Relaxed point defects in CuNbSi (P4/nmm)

Each is one defect in a periodic cell, named by the atoms that it adds and removes. Nearby atoms may have rearranged, and its site needn't be the most stable one. Unless it was free, the lattice is the bulk crystal's, which may come from another functional.

One interstitial O atom (Cu8Nb8OSi8), relaxed in r2SCAN with the lattice free:
25
Lattice="7.2021 0 0 7.2021 7.2021 0 -18.0052 -18.0052 6.624" pbc="T T T"
Cu 8.104 2.7 0.042
Si 0.902 -2.636 1.509
Si 0.902 0.834 1.509
Si 4.503 -2.682 1.583
Si 4.503 0.881 1.583
Nb -4.445 -4.502 2.386
Nb -0.953 -4.502 2.386
Nb -0.899 -0.901 2.391
Nb 2.703 -0.901 2.391
O 0.902 -4.502 3.307
Nb -9.901 -9.903 4.223
Nb -6.3 -9.849 4.229
Nb -6.3 -6.357 4.229
Nb -2.699 -6.303 4.223
Si -4.481 -8.103 5.031
Si -0.918 -8.103 5.031
Si -11.636 -11.704 5.105
Si -8.166 -11.704 5.105
Cu -15.291 -17.093 6.619
Cu -11.714 -17.093 6.619
Cu -13.502 -15.305 6.619
Cu -11.714 -13.516 6.619
Cu -8.089 -13.516 6.619
Cu -9.901 -11.704 6.619
Cu -6.3 -11.704 6.573
